Relaxed surfaces of Sc3CoGa11 (P4/mmm)

Miller indices refer to the conventional cell with roughly a = 4.1 Å, c = 14.8 Å. A slab's termination, or an adsorbate's site, needn't be the most stable one. Unless it was free, the lattice is the bulk crystal's, which may come from another functional.

A (114) slab (5 Co, 55 Ga and 15 Sc atoms), relaxed in r2SCAN:
75
Lattice="5.7775 0 0 0 18.7086 0 0 0 24.6637" pbc="T T F"
Ga 1.393 5.833 7.32
Ga 4.384 5.833 7.32
Ga 2.889 8.378 7.368
Ga 1.474 10.832 7.473
Ga 4.304 10.832 7.473
Sc 0 8.341 7.621
Ga 0 13.361 7.572
Ga 1.402 15.855 7.713
Ga 4.375 15.855 7.713
Ga 2.889 18.411 7.809
Ga 1.451 2.168 7.876
Ga 4.326 2.168 7.876
Co 2.889 4.114 7.925
Sc 2.889 13.346 7.857
Sc 0 18.405 8.089
Ga 1.41 4.074 9.718
Ga 4.367 4.074 9.718
Ga 0 6.575 9.834
Sc 2.889 6.544 9.851
Ga 1.485 9.081 9.895
Ga 4.292 9.081 9.895
Ga 2.889 11.513 9.981
Co 0 2.169 10.077
Sc 0 11.569 10.091
Ga 1.392 14.1 10.098
Ga 4.385 14.1 10.098
Ga 0 16.554 10.232
Ga 1.516 0.335 10.32
Ga 4.261 0.335 10.32
Sc 2.889 16.56 10.352
Ga 1.419 2.315 12.001
Ga 4.359 2.315 12.001
Sc 0 4.796 12.111
Ga 2.889 4.791 12.106
Ga 1.448 7.303 12.218
Ga 4.329 7.303 12.218
Co 2.889 0.433 12.332
Ga 0 9.788 12.332
Sc 2.889 9.788 12.332
Ga 1.448 12.272 12.446
Ga 4.329 12.272 12.446
Sc 0 14.779 12.553
Ga 2.889 14.785 12.558
Ga 1.419 17.26 12.663
Ga 4.359 17.26 12.663
Ga 1.516 0.532 14.344
Ga 4.261 0.532 14.344
Sc 2.889 3.015 14.311
Ga 0 3.022 14.432
Ga 1.392 5.475 14.566
Ga 4.385 5.475 14.566
Sc 0 8.007 14.573
Co 0 17.406 14.586
Ga 2.889 8.063 14.683
Ga 1.485 10.494 14.768
Ga 4.292 10.494 14.768
Ga 0 13 14.83
Sc 2.889 13.032 14.813
Ga 1.41 15.502 14.945
Ga 4.367 15.502 14.945
Sc 0 1.17 16.575
Co 2.889 15.462 16.739
Sc 2.889 6.23 16.806
Ga 1.451 17.407 16.787
Ga 4.326 17.407 16.787
Ga 2.889 1.164 16.855
Ga 1.402 3.721 16.95
Ga 4.375 3.721 16.95
Sc 0 11.234 17.043
Ga 0 6.214 17.091
Ga 1.474 8.744 17.191
Ga 4.304 8.744 17.191
Ga 2.889 11.197 17.295
Ga 1.393 13.743 17.343
Ga 4.384 13.743 17.343

A (113) slab (5 Co, 55 Ga and 15 Sc atoms), relaxed in r2SCAN with the first 28 atoms held:
75
Lattice="5.7775 0 0 2.8887 17.0763 0 0 0 27.1146" pbc="T T F"
Co 5.777 3.407 11.608
Ga 1.444 1.561 12.197
Ga 4.333 1.561 12.197
Ga 2.889 16.203 12.44
Sc 5.777 16.183 12.428
Ga 4.333 13.693 12.638
Ga 7.222 13.693 12.638
Sc 2.889 11.212 12.853
Ga 5.777 11.212 12.853
Ga 4.333 8.731 13.068
Ga 7.222 8.731 13.068
Ga 2.889 6.221 13.266
Sc 5.777 6.241 13.278
Ga 1.444 3.787 13.509
Ga 4.333 3.787 13.509
Co 2.889 1.941 14.098
Ga 1.444 0.095 14.686
Ga 4.333 0.095 14.686
Sc 2.889 14.717 14.917
Ga 5.777 14.737 14.929
Ga 4.333 12.227 15.127
Ga 7.222 12.227 15.127
Ga 2.889 9.746 15.342
Sc 5.777 9.746 15.342
Ga 1.444 7.265 15.557
Ga 4.333 7.265 15.557
Sc 2.889 4.775 15.767
Ga 5.777 4.755 15.755
Ga 5.777 1.679 7.223
Sc 2.889 2.053 7.533
Ga 5.777 14.121 7.638
Ga 4.425 16.553 7.573
Ga 7.13 16.553 7.573
Ga 4.309 11.575 7.876
Ga 7.246 11.575 7.876
Sc 2.889 14.122 7.965
Ga 2.889 9.15 8.131
Ga 1.426 6.569 8.347
Ga 4.351 6.569 8.347
Sc 5.777 9.114 8.375
Co 2.889 4.898 9.154
Ga 1.358 3.091 9.563
Ga 4.42 3.091 9.563
Ga 2.889 0.58 9.93
Sc 5.777 0.568 10.044
Ga 4.384 15.173 10.092
Ga 7.171 15.173 10.092
Ga 2.889 12.603 10.301
Sc 5.777 12.674 10.394
Ga 4.3 10.187 10.526
Ga 7.255 10.187 10.526
Sc 2.889 7.699 10.823
Ga 5.777 7.671 10.773
Ga 1.437 5.251 10.989
Ga 4.34 5.251 10.989
Ga 1.515 2.315 16.055
Ga 4.263 2.315 16.055
Co 5.777 0.535 16.561
Ga 4.297 15.759 17.122
Ga 7.258 15.759 17.122
Sc 5.777 13.302 17.385
Sc 2.889 8.294 17.726
Ga 2.889 13.141 17.67
Ga 4.334 10.8 17.804
Ga 7.221 10.8 17.804
Ga 5.777 8.266 18.04
Sc 5.777 3.282 18.16
Ga 1.403 5.848 18.216
Ga 4.374 5.848 18.216
Ga 2.889 3.298 18.49
Ga 1.455 0.882 18.706
Ga 4.323 0.882 18.706
Co 5.777 16.043 18.913
Ga 4.136 14.747 19.74
Ga 7.419 14.747 19.74

A (001) slab (1 Co, 11 Ga and 3 Sc atoms), relaxed in r2SCAN with the first 6 atoms held:
15
Lattice="4.0853 0 0 0 4.0853 0 0 0 27.5752" pbc="T T F"
Ga 2.043 0 12.031
Ga 0 2.043 12.031
Sc 0 0 14.029
Ga 2.043 2.043 14.005
Ga 2.043 0 16.067
Ga 0 2.043 16.067
Ga 2.043 2.043 7.505
Sc 0 0 7.551
Ga 2.043 0 9.45
Ga 0 2.043 9.45
Co 0 0 10.757
Sc 0 0 18.047
Ga 2.043 2.043 18.176
Ga 2.043 0 20.25
Ga 0 2.043 20.25

A (100) slab (3 Co, 33 Ga and 9 Sc atoms), relaxed in r2SCAN with the first 15 atoms held:
45
Lattice="4.0853 0 0 0 14.7138 0 0 0 25.1133" pbc="T T F"
Sc 0 0 11.535
Ga 2.043 2.029 11.535
Sc 0 4.067 11.535
Ga 2.043 6.065 11.535
Co 0 7.357 11.535
Ga 2.043 8.649 11.535
Sc 0 10.646 11.535
Ga 2.043 12.685 11.535
Ga 2.043 0 13.578
Ga 0 2.029 13.578
Ga 2.043 4.091 13.578
Ga 0 6.065 13.578
Ga 0 8.649 13.578
Ga 2.043 10.623 13.578
Ga 0 12.685 13.578
Ga 2.043 6.078 7.235
Ga 2.043 8.636 7.235
Sc 0 0 7.527
Ga 2.043 2.048 7.485
Sc 0 4.119 7.483
Co 0 7.357 7.51
Sc 0 10.595 7.483
Ga 2.043 12.666 7.485
Ga 2.043 4.071 9.449
Ga 2.043 10.643 9.449
Ga 2.043 0 9.477
Ga 0 2.037 9.471
Ga 0 6.072 9.471
Ga 0 8.642 9.471
Ga 0 12.676 9.471
Sc 0 0 15.584
Sc 0 4.096 15.559
Co 0 7.357 15.628
Sc 0 10.617 15.559
Ga 2.043 2.055 15.661
Ga 2.043 6.063 15.698
Ga 2.043 8.651 15.698
Ga 2.043 12.659 15.661
Ga 2.043 0 17.712
Ga 0 2.066 17.73
Ga 0 12.647 17.73
Ga 2.043 4.071 17.768
Ga 0 6.042 17.765
Ga 0 8.672 17.765
Ga 2.043 10.643 17.768

A (113) slab (10 Co, 110 Ga and 30 Sc atoms), relaxed in r2SCAN:
150
Lattice="11.555 0 0 2.8887 17.0763 0 0 0 27.3454" pbc="T T F"
Co 11.556 6.17 7.601
Ga 1.436 4.36 7.942
Ga 10.118 4.361 7.937
Ga 5.778 1.881 7.954
Ga 11.556 1.967 8.014
Ga 4.481 4.261 8.083
Ga 7.079 4.263 8.077
Sc 2.877 1.938 8.348
Sc 8.679 1.942 8.342
Ga 4.345 16.522 8.318
Ga 7.181 16.5 8.316
Ga 10.149 16.503 8.304
Ga 12.99 16.523 8.306
Ga 5.771 14.1 8.499
Ga 11.562 14.097 8.487
Ga 4.312 11.617 8.72
Ga 7.243 11.616 8.726
Ga 10.096 11.6 8.71
Ga 13.014 11.602 8.701
Sc 2.887 14.101 8.785
Sc 8.667 14.1 8.797
Ga 2.906 9.205 8.91
Ga 8.649 9.209 8.909
Sc 11.555 9.13 9.131
Ga 4.412 6.737 9.214
Ga 7.142 6.736 9.21
Ga 1.535 6.751 9.227
Ga 10.018 6.751 9.222
Sc 5.777 9.185 9.216
Co 2.977 4.907 9.856
Co 8.578 4.907 9.857
Ga 1.418 3.048 10.435
Ga 10.142 3.05 10.432
Ga 4.371 2.986 10.505
Ga 7.175 2.989 10.499
Ga 2.887 0.517 10.743
Ga 8.668 0.517 10.724
Sc 5.774 0.554 10.837
Sc 11.559 0.599 10.828
Ga 4.373 15.157 10.934
Ga 7.169 15.154 10.935
Ga 10.155 15.155 10.923
Ga 12.966 15.159 10.921
Ga 2.888 12.609 11.132
Ga 8.667 12.605 11.138
Sc 5.778 12.657 11.241
Sc 11.555 12.664 11.225
Ga 10.084 10.189 11.327
Ga 13.027 10.19 11.326
Ga 4.291 10.199 11.36
Ga 7.263 10.199 11.361
Sc 2.89 7.689 11.632
Ga 5.776 7.692 11.614
Sc 8.665 7.69 11.624
Ga 11.556 7.676 11.551
Ga 1.47 5.244 11.766
Ga 4.353 5.245 11.801
Ga 7.195 5.245 11.796
Ga 10.092 5.246 11.759
Co 5.769 3.382 12.439
Co 11.563 3.406 12.378
Ga 1.469 1.568 13.025
Ga 7.234 1.555 13.029
Ga 10.091 1.572 13.002
Ga 4.315 1.551 13.052
Ga 2.888 16.194 13.257
Sc 5.775 16.2 13.301
Ga 8.667 16.18 13.273
Sc 11.558 16.194 13.256
Ga 10.099 13.696 13.449
Ga 13.013 13.696 13.446
Ga 4.335 13.695 13.47
Ga 7.219 13.695 13.471
Sc 2.889 11.212 13.673
Ga 5.777 11.215 13.686
Sc 8.666 11.212 13.673
Ga 11.556 11.209 13.659
Ga 4.319 8.728 13.899
Ga 7.234 8.728 13.897
Ga 10.114 8.729 13.874
Ga 12.997 8.729 13.875
Sc 11.558 6.224 14.044
Ga 2.89 6.231 14.088
Sc 5.775 6.23 14.09
Ga 8.666 6.244 14.073
Ga 1.419 3.78 14.321
Ga 4.352 3.776 14.343
Ga 7.21 3.793 14.316
Ga 10.128 3.797 14.293
Co 8.675 1.966 14.906
Co 2.881 1.942 14.967
Ga 7.248 0.103 15.55
Ga 10.09 0.103 15.544
Ga 1.419 0.104 15.58
Ga 4.352 0.102 15.586
Sc 2.887 14.735 15.714
Sc 8.668 14.734 15.722
Ga 11.556 14.732 15.731
Ga 5.776 14.748 15.794
Ga 4.306 12.234 16.019
Ga 7.248 12.235 16.018
Ga 10.07 12.226 15.985
Ga 13.041 12.225 15.986
Sc 5.777 9.76 16.12
Sc 11.555 9.768 16.104
Ga 2.89 9.816 16.214
Ga 8.665 9.819 16.207
Ga 1.404 7.267 16.412
Ga 4.367 7.265 16.425
Ga 7.177 7.27 16.423
Ga 10.163 7.27 16.411
Sc 2.885 4.749 16.517
Sc 8.669 4.794 16.509
Ga 5.775 4.831 16.622
Ga 11.557 4.831 16.603
Ga 7.269 2.359 16.847
Ga 10.073 2.362 16.84
Ga 1.471 2.3 16.91
Ga 4.302 2.298 16.913
Co 5.866 0.441 17.489
Co 11.466 0.44 17.49
Sc 11.556 13.24 18.13
Ga 4.243 15.674 18.118
Ga 7.315 15.673 18.123
Ga 10.191 15.689 18.136
Ga 12.92 15.687 18.131
Sc 5.777 13.294 18.214
Ga 2.871 13.219 18.436
Ga 8.684 13.215 18.436
Sc 8.665 8.325 18.549
Sc 2.89 8.323 18.56
Ga 4.319 10.822 18.644
Ga 7.237 10.824 18.636
Ga 10.09 10.808 18.62
Ga 13.02 10.807 18.626
Ga 11.562 8.324 18.847
Ga 5.771 8.327 18.859
Sc 5.765 3.406 19.004
Sc 11.567 3.41 18.997
Ga 1.432 5.902 19.028
Ga 4.343 5.901 19.039
Ga 7.183 5.922 19.041
Ga 10.151 5.924 19.03
Ga 7.365 1.085 19.269
Ga 9.963 1.087 19.263
Ga 2.888 3.381 19.332
Ga 1.453 0.988 19.404
Ga 4.326 0.986 19.408
Ga 8.666 3.467 19.392
Co 5.777 16.255 19.744
